Relaxed structures: P63/mmc Er(10-10) on P63mc MoN(10-10)

5 cells of Er(10-10) on 3 of MoN(10-10), with [0001] along [0001]; the film is strained by +2.2% and −3.6% in the plane and +0.4% along its normal. The learned potential PET-MAD placed the film on the substrate, for up to three pairs of terminations. DFT then relaxed up to 6 Å on each side of the interface, with the rest of the substrate held and the rest of the film rigid, and the same atoms of each slab alone.

The interface (Er40Mo72N72), relaxed in r2SCAN+rVV10:
184
Lattice="5.6371 0 0 0 17.2 0 0 0 40.32" pbc="T T F"
N 4.214 1.425 7.327
N 4.211 4.296 7.327
N 4.214 7.158 7.327
N 4.211 10.029 7.327
N 4.214 12.891 7.327
N 4.211 15.762 7.327
Mo 2.943 5.731 8.029
Mo 2.943 11.464 8.029
Mo 2.943 17.198 8.029
Mo 2.887 2.859 8.113
Mo 5.54 2.867 8.062
Mo 5.578 5.729 8.114
Mo 2.887 8.592 8.113
Mo 5.54 8.6 8.062
Mo 5.578 11.462 8.114
Mo 2.887 14.326 8.113
Mo 5.54 14.334 8.062
Mo 5.578 17.195 8.114
N 1.404 1.426 8.543
N 1.407 4.297 8.54
N 1.404 7.159 8.543
N 1.407 10.03 8.54
N 1.404 12.893 8.543
N 1.407 15.764 8.54
N 4.276 2.859 9.643
N 4.151 5.726 9.63
N 4.276 8.592 9.643
N 4.151 11.459 9.63
N 4.276 14.326 9.643
N 4.151 17.193 9.63
Mo 0.027 1.347 10.365
Mo 2.785 1.515 10.424
Mo 2.787 4.21 10.426
Mo 0.027 4.372 10.364
Mo 0.027 7.081 10.365
Mo 2.785 7.248 10.424
Mo 2.787 9.943 10.426
Mo 0.027 10.106 10.364
Mo 0.027 12.814 10.365
Mo 2.785 12.982 10.424
Mo 2.787 15.677 10.426
Mo 0.027 15.839 10.364
N 1.301 2.862 11.236
N 1.45 5.728 11.237
N 1.301 8.595 11.236
N 1.45 11.461 11.237
N 1.301 14.329 11.236
N 1.45 17.194 11.237
N 4.258 1.433 12.053
N 4.256 4.3 12.053
N 4.258 7.166 12.053
N 4.256 10.033 12.053
N 4.258 12.9 12.053
N 4.256 15.766 12.053
Mo 2.828 2.867 12.775
Mo 2.828 8.6 12.775
Mo 2.828 14.333 12.775
Mo 2.793 0 12.909
Mo 5.612 0 12.909
Mo 2.793 5.733 12.909
Mo 5.612 5.733 12.909
Mo 2.793 11.467 12.909
Mo 5.612 11.467 12.909
Mo 0.01 2.867 13.043
Mo 0.01 8.6 13.043
Mo 0.01 14.333 13.043
N 1.456 1.432 13.736
N 1.456 4.301 13.736
N 1.456 7.165 13.736
N 1.456 10.035 13.736
N 1.456 12.899 13.736
N 1.456 15.768 13.736
N 4.275 0 14.562
N 4.097 2.867 14.564
N 4.275 5.733 14.562
N 4.097 8.6 14.564
N 4.275 11.467 14.562
N 4.097 14.333 14.564
Mo 0.01 1.549 15.325
Mo 0.01 4.184 15.325
Mo 0.01 7.282 15.325
Mo 0.01 9.918 15.325
Mo 0.01 13.016 15.325
Mo 0.01 15.651 15.325
Mo 2.828 1.318 15.458
Mo 2.828 4.416 15.458
Mo 2.828 7.051 15.458
Mo 2.828 10.149 15.458
Mo 2.828 12.784 15.458
Mo 2.828 15.882 15.458
N 1.282 0.005 16.242
N 1.448 2.866 16.248
N 1.282 5.731 16.242
N 1.464 8.592 16.203
N 1.283 11.468 16.187
N 1.464 14.339 16.204
N 4.285 7.151 17.033
N 4.269 10.027 17.023
N 4.286 12.907 17.019
N 4.268 15.782 17.037
N 4.281 1.446 17.057
N 4.265 4.29 17.061
Mo 2.827 11.485 17.732
Mo 2.82 0.027 17.801
Mo 2.823 5.748 17.798
Mo 2.8 8.574 17.832
Mo 2.801 14.316 17.831
Mo 2.788 2.845 17.895
Mo 5.607 2.878 17.937
Mo 5.614 8.585 17.867
Mo 5.633 11.457 17.916
Mo 5.614 14.373 17.871
Mo 5.627 5.735 18.037
Mo 5.625 17.181 18.036
N 1.464 10.013 18.608
N 1.441 12.918 18.612
N 1.423 1.424 18.721
N 1.442 4.308 18.718
N 1.431 7.157 18.674
N 1.449 15.775 18.667
N 4.292 8.594 19.514
N 4.104 11.463 19.463
N 4.292 14.331 19.518
N 4.271 2.863 19.615
N 4.115 5.746 19.617
N 4.114 17.182 19.618
Mo 0.012 10.198 20.149
Mo 0.009 12.726 20.152
Mo 5.633 1.337 20.288
Mo 5.631 4.386 20.282
Mo 0.019 7.129 20.288
Mo 2.791 7.418 20.325
Mo 2.811 9.927 20.329
Mo 2.808 13 20.328
Mo 2.789 15.509 20.324
Mo 0.019 15.795 20.282
Mo 2.775 1.574 20.392
Mo 2.777 4.152 20.397
N 1.529 11.464 20.946
N 1.133 8.713 21.183
N 1.132 14.215 21.184
N 1.184 2.864 21.395
N 1.755 5.899 21.438
N 1.745 17.034 21.429
Er 4.117 5.935 22.433
Er 4.115 16.992 22.43
Er 4.491 2.865 22.518
Er 4.567 9.149 22.548
Er 4.571 13.784 22.545
Er 1.634 7.788 23.141
Er 1.691 11.466 23.087
Er 1.637 15.139 23.141
Er 1.444 1.249 23.181
Er 1.449 4.48 23.181
Er 4.441 11.466 25.3
Er 4.321 1.174 25.488
Er 4.324 4.554 25.488
Er 4.403 7.937 25.457
Er 4.404 14.992 25.456
Er 1.585 9.745 26.31
Er 1.586 13.185 26.311
Er 1.515 2.864 26.427
Er 1.55 6.279 26.42
Er 1.549 16.65 26.42
Er 4.375 2.863 28.436
Er 4.375 6.303 28.436
Er 4.375 9.743 28.436
Er 4.375 13.183 28.436
Er 4.375 16.623 28.436
Er 1.559 1.147 29.569
Er 1.559 4.587 29.569
Er 1.559 8.027 29.569
Er 1.559 11.467 29.569
Er 1.559 14.907 29.569
Er 4.373 1.141 31.545
Er 4.373 4.581 31.545
Er 4.373 8.021 31.545
Er 4.373 11.461 31.545
Er 4.373 14.901 31.545
Er 1.552 2.863 32.708
Er 1.552 6.303 32.708
Er 1.552 9.743 32.708
Er 1.552 13.183 32.708
Er 1.552 16.623 32.708

The strained slab of P63/mmc Er(10-10) alone (Er40), relaxed in r2SCAN+rVV10:
40
Lattice="5.6371 0 0 0 17.2 0 0 0 24" pbc="T T F"
Er 4.397 2.893 6.913
Er 4.397 6.333 6.912
Er 4.397 9.773 6.913
Er 4.396 13.213 6.913
Er 4.397 16.653 6.913
Er 1.58 1.173 8.047
Er 1.579 4.613 8.046
Er 1.579 8.053 8.046
Er 1.578 11.493 8.046
Er 1.577 14.933 8.047
Er 4.399 1.173 9.879
Er 4.397 4.614 9.879
Er 4.398 8.053 9.879
Er 4.396 11.493 9.879
Er 4.396 14.933 9.879
Er 1.58 2.894 11.037
Er 1.58 6.333 11.036
Er 1.58 9.773 11.037
Er 1.579 13.213 11.037
Er 1.579 16.654 11.037
Er 4.4 2.892 13.068
Er 4.4 6.332 13.068
Er 4.4 9.772 13.068
Er 4.4 13.212 13.068
Er 4.4 16.652 13.068
Er 1.583 1.175 14.2
Er 1.583 4.615 14.2
Er 1.583 8.055 14.2
Er 1.583 11.495 14.2
Er 1.583 14.935 14.2
Er 4.398 1.17 16.176
Er 4.398 4.61 16.176
Er 4.398 8.05 16.176
Er 4.398 11.49 16.176
Er 4.398 14.93 16.176
Er 1.577 2.892 17.34
Er 1.577 6.332 17.34
Er 1.577 9.771 17.34
Er 1.577 13.211 17.34
Er 1.577 16.651 17.34

The interface (Er40Mo72N72), relaxed in r2SCAN+rVV10:
184
Lattice="5.6371 0 0 0 17.2 0 0 0 40.32" pbc="T T F"
N 4.26 2.861 7.335
N 4.222 5.728 7.324
N 4.26 8.595 7.335
N 4.222 11.462 7.324
N 4.26 14.328 7.335
N 4.222 17.195 7.324
Mo 5.546 1.385 8.076
Mo 2.896 1.468 8.088
Mo 2.896 4.26 8.088
Mo 5.545 4.346 8.075
Mo 5.546 7.118 8.076
Mo 2.896 7.201 8.088
Mo 2.896 9.993 8.088
Mo 5.545 10.079 8.075
Mo 2.896 12.934 8.088
Mo 5.546 12.851 8.076
Mo 2.896 15.727 8.088
Mo 5.545 15.813 8.075
N 1.39 2.864 8.552
N 1.437 5.729 8.557
N 1.39 8.597 8.552
N 1.437 11.463 8.557
N 1.39 14.33 8.552
N 1.437 17.196 8.557
N 4.235 1.429 9.639
N 4.244 4.292 9.638
N 4.235 7.162 9.639
N 4.244 10.026 9.638
N 4.235 12.896 9.639
N 4.244 15.759 9.638
Mo 2.782 2.87 10.336
Mo 2.782 8.604 10.336
Mo 2.782 14.337 10.336
Mo 0.046 0.001 10.37
Mo 0.046 5.734 10.37
Mo 2.799 5.723 10.373
Mo 0.046 11.467 10.37
Mo 2.799 11.456 10.373
Mo 2.799 17.19 10.373
Mo 0.021 2.856 10.452
Mo 0.021 8.589 10.452
Mo 0.021 14.322 10.452
N 1.449 1.425 11.242
N 1.438 4.301 11.243
N 1.449 7.159 11.242
N 1.438 10.034 11.243
N 1.449 12.892 11.242
N 1.438 15.768 11.243
N 4.286 -0.001 12.052
N 4.111 2.866 12.065
N 4.286 5.732 12.052
N 4.111 8.599 12.065
N 4.286 11.466 12.052
N 4.111 14.332 12.065
Mo 0.01 1.549 12.847
Mo 0.01 4.184 12.847
Mo 0.01 7.282 12.847
Mo 0.01 9.918 12.847
Mo 0.01 13.016 12.847
Mo 0.01 15.651 12.847
Mo 2.828 1.318 12.981
Mo 2.828 4.416 12.981
Mo 2.828 7.051 12.981
Mo 2.828 10.149 12.981
Mo 2.828 12.784 12.981
Mo 2.828 15.882 12.981
N 1.278 0 13.742
N 1.456 2.867 13.743
N 1.278 5.733 13.742
N 1.456 8.6 13.743
N 1.278 11.467 13.742
N 1.456 14.333 13.743
N 4.275 1.435 14.57
N 4.275 4.299 14.57
N 4.275 7.168 14.57
N 4.275 10.032 14.57
N 4.275 12.901 14.57
N 4.275 15.765 14.57
Mo 2.828 0 15.263
Mo 2.828 5.733 15.263
Mo 2.828 11.467 15.263
Mo 2.793 2.867 15.397
Mo 5.612 2.867 15.397
Mo 2.793 8.6 15.397
Mo 5.612 8.6 15.397
Mo 2.793 14.333 15.397
Mo 5.612 14.333 15.397
Mo 0.01 0 15.53
Mo 0.01 5.733 15.53
Mo 0.01 11.467 15.53
N 1.444 1.444 16.21
N 1.451 7.175 16.246
N 1.444 12.902 16.205
N 1.464 15.765 16.195
N 1.467 4.3 16.253
N 1.468 10.028 16.25
N 4.109 0.017 17.026
N 4.257 2.894 17.048
N 4.113 11.461 17.041
N 4.256 14.333 17.028
N 4.114 5.75 17.067
N 4.252 8.604 17.063
Mo 0.012 1.365 17.808
Mo 0.001 10.13 17.846
Mo 0.009 12.817 17.801
Mo 0.002 15.865 17.764
Mo 2.837 1.548 17.923
Mo 0.009 4.408 17.854
Mo 0.02 7.096 17.864
Mo 2.834 12.972 17.907
Mo 2.839 15.695 17.882
Mo 2.846 4.231 17.999
Mo 2.842 7.26 17.983
Mo 2.842 9.974 18
N 1.43 0.024 18.616
N 1.293 14.323 18.62
N 1.319 2.894 18.676
N 1.441 5.736 18.71
N 1.328 8.627 18.723
N 1.432 11.459 18.67
N 4.177 1.424 19.544
N 4.192 12.894 19.528
N 4.35 15.75 19.482
N 4.183 7.165 19.65
N 4.337 10.04 19.645
N 4.335 4.272 19.654
Mo 2.811 14.47 20.141
Mo 2.817 17.017 20.154
Mo 0.037 0.075 20.291
Mo 0.038 2.604 20.345
Mo 2.793 2.885 20.275
Mo 2.809 5.625 20.296
Mo 2.802 8.703 20.288
Mo 2.812 11.439 20.276
Mo 0.055 11.706 20.307
Mo 0.055 5.852 20.361
Mo 0.041 8.454 20.415
Mo 0.019 14.233 20.388
N 1.323 15.765 20.96
N 1.679 1.312 21.199
N 1.696 13.008 21.183
N 1.136 4.152 21.414
N 1.63 7.176 21.398
N 1.125 10.19 21.422
Er 4.353 4.104 22.419
Er 4.358 10.249 22.424
Er 3.885 0.917 22.503
Er 3.974 7.175 22.499
Er 3.909 13.472 22.553
Er 1.21 12.103 23.144
Er 1.143 15.816 23.098
Er 1.194 2.271 23.154
Er 1.378 5.571 23.177
Er 1.375 8.79 23.196
Er 4.03 15.795 25.296
Er 4.061 2.104 25.441
Er 4.13 5.487 25.481
Er 4.128 8.869 25.479
Er 4.063 12.256 25.451
Er 1.243 0.306 26.319
Er 1.245 14.065 26.316
Er 1.274 3.767 26.421
Er 1.299 7.18 26.429
Er 1.272 10.597 26.42
Er 4.087 0.298 28.436
Er 4.087 3.738 28.436
Er 4.087 7.178 28.436
Er 4.087 10.618 28.436
Er 4.087 14.058 28.436
Er 1.269 2.022 29.569
Er 1.269 5.462 29.569
Er 1.269 8.902 29.569
Er 1.269 12.342 29.569
Er 1.269 15.782 29.569
Er 4.084 2.017 31.545
Er 4.084 5.457 31.545
Er 4.084 8.897 31.545
Er 4.084 12.337 31.545
Er 4.084 15.777 31.545
Er 1.263 0.298 32.709
Er 1.263 3.738 32.709
Er 1.263 7.178 32.709
Er 1.263 10.618 32.709
Er 1.263 14.058 32.709
